Trigonal CaCoF6 from first principles

This crystal was built from BaCoF6 (R-3m; itself a constructed crystal) by replacing Ba by Ca.

How was it computed?
The geometry is from r2SCAN (our DFT code, 500 eV cutoff) under symmetry constraints. Single-point runs followed with the hybrid HISS (our DFT code).

Computing times, on virtual CPUs of a shared AMD EPYC server
Method | k-points | One run
r2SCAN (our DFT code) | 8×8×8 | 71 s on 1 CPU
r2SCAN (VASP) | 8×8×8 | not given
TASK (VASP) | 8×8×8 | not given
HISS (our DFT code) | 4×4×4 | 77 s on 1 CPU
One run is the wall time to compute the 8-atom cell from scratch, at fixed geometry with those k-points, plus any analysis of its bands, orbitals and charges, which differs between methods.

A machine-learned potential finds that this structure, once disturbed, distorts and gains at least 43 meV per atom. HISS is a doubly range-separated hybrid on PBE, with exact exchange only at middle range. Bulk CaCoF6 was computed with parallel spins. At its relaxed geometry under PBEsol, the lower of two antiparallel starts ends about 15 meV per magnetic atom higher, and no other order was tried. That test may not hold for r2SCAN, which finds much larger moments. A review of the runs doubts the band gap and spin moment per atom from HISS (our DFT code), as the run may have ended in a false, metastable or unconverged electronic or spin state.

Where are the atoms?
The crystal is trigonal (R-3m). Its primitive cell in extended XYZ format, in Å:
8
Lattice="3.4626 1.9991 2.2503 -3.4626 1.9991 2.2503 0 -3.9983 2.2503" pbc="T T T"
F 1.268 -0.732 4.493
F -1.268 0.732 2.258
F 0 1.464 4.493
F 0 -1.464 2.258
F -1.268 -0.732 4.493
F 1.268 0.732 2.258
Co 0 0 3.375
Ca 0 0 0

What does the calculation predict?
Method | Band gap (eV) | Formation energy (eV/atom) | Spin moment per atom (μB) | Volume per atom (Å³)
r2SCAN | 0.63 | −2.678 | 0.62 | 11.68
HISS | 0.00 | n/a | 0.38 | n/a

In r2SCAN the valence edge is mainly F p and Co d; the conduction edge is mainly Co d. In VASP, r2SCAN gives a band gap of 0.53 eV. Local-orbital PBEsol in the program CP2K disagrees on the spin moment per atom, giving 0.12 μB. PBEsol+SOC in the program VASP disagrees on the spin moment per atom, giving 0.12 μB. The hybrid HSE06 in our DFT code has no result, as its electronic state failed the program's own checks. PBEsol+DMFT in the program w2dynamics has no result, as it moved more charge than its fixed density allows.

What is known of its stability?
At 0 K, PBEsol in our DFT code finds it unstable, with imaginary vibration at the zone centre (down to 39i cm⁻¹).